Relaxed point defects in Ti3Si (P63/mmc)

Each is one defect in a periodic cell, named by the atoms that it adds and removes. Nearby atoms may have rearranged, and its site needn't be the most stable one. Unless it was free, the lattice is the bulk crystal's, which may come from another functional.

Pd in place of one Ti atom (PdSi12Ti35), relaxed in r2SCAN:
48
Lattice="8.4436 4.8749 0 -8.4436 4.8749 0 28.1454 0 9.0051" pbc="T T T"
Ti 4.238 0.837 1.124
Si -0.078 3.211 1.131
Pd 3.073 3.203 1.128
Si 5.683 3.201 1.123
Ti 8.479 3.201 1.123
Ti -1.288 5.674 1.129
Ti 1.477 5.725 1.131
Ti 6.94 5.672 1.125
Ti 4.214 5.762 1.123
Ti 9.869 5.851 1.131
Ti 5.602 8.068 1.132
Si 2.817 8.184 1.128
Ti 9.81 8.846 3.302
Si 8.473 1.607 3.361
Ti 11.259 1.727 3.392
Ti 4.248 4.05 3.364
Ti 6.973 4.017 3.38
Ti 15.511 4.024 3.4
Ti 9.891 4.081 3.374
Ti 12.617 4.077 3.394
Si 5.599 6.501 3.375
Ti 8.398 6.522 3.401
Si 11.263 6.514 3.39
Ti 14.106 6.535 3.405
Ti 18.348 0.84 5.638
Ti 19.707 3.205 5.6
Si 16.888 3.256 5.62
Si 22.506 3.263 5.623
Ti 12.622 5.698 5.649
Ti 15.535 5.723 5.613
Ti 18.242 5.694 5.624
Ti 21.163 5.71 5.641
Ti 23.871 5.724 5.615
Ti 16.9 8.074 5.622
Si 19.706 8.138 5.648
Ti 14.055 3.214 5.668
Si 25.304 1.624 7.882
Ti 22.512 1.726 7.87
Ti 18.231 4.022 7.867
Ti 26.768 4.032 7.871
Ti 21.146 4.079 7.888
Ti 23.874 4.072 7.869
Ti 19.652 6.526 7.853
Si 22.52 6.516 7.88
Ti 25.376 6.533 7.856
Si 28.173 6.486 7.895
Ti 23.952 8.922 7.886
Ti 29.512 3.97 7.968

Pd in place of one Si atom (PdSi11Ti36), relaxed in r2SCAN:
48
Lattice="8.4436 4.8749 0 -8.4436 4.8749 0 28.1454 0 9.0051" pbc="T T T"
Ti 4.184 0.834 1.126
Pd 0 3.25 1.126
Ti 2.857 3.19 1.124
Si 5.629 3.25 1.129
Ti 8.444 3.207 1.126
Ti 4.259 5.709 1.126
Ti 6.963 5.681 1.124
Ti 9.924 5.681 1.127
Ti -1.376 5.754 1.124
Ti 1.376 5.754 1.127
Si 2.815 8.125 1.122
Ti 5.587 8.065 1.127
Si 8.443 1.612 3.367
Ti 11.278 1.679 3.377
Ti 7 4.021 3.384
Ti 9.888 4.018 3.377
Ti 15.511 4.045 3.423
Ti 4.276 4.051 3.384
Ti 12.609 4.052 3.377
Si 5.641 6.506 3.367
Ti 8.443 6.535 3.423
Si 11.247 6.507 3.367
Ti 14.055 6.552 3.384
Ti 9.82 8.919 3.423
Ti 18.343 0.841 5.628
Ti 14.073 3.193 5.628
Si 16.887 3.25 5.637
Ti 19.707 3.197 5.626
Si 22.516 3.25 5.628
Ti 12.622 5.719 5.631
Ti 15.523 5.719 5.626
Ti 18.246 5.716 5.628
Ti 21.158 5.709 5.631
Ti 23.875 5.709 5.626
Ti 16.882 8.072 5.631
Si 19.702 8.125 5.62
Ti 26.769 4.044 7.833
Ti 29.522 4.045 7.833
Ti 19.702 6.535 7.833
Si 25.342 1.632 7.89
Ti 22.534 1.677 7.872
Ti 18.257 4.018 7.88
Ti 21.146 4.021 7.872
Ti 23.869 4.051 7.872
Si 22.505 6.506 7.89
Si 28.146 6.487 7.89
Ti 25.311 6.554 7.88
Ti 23.98 8.927 7.88
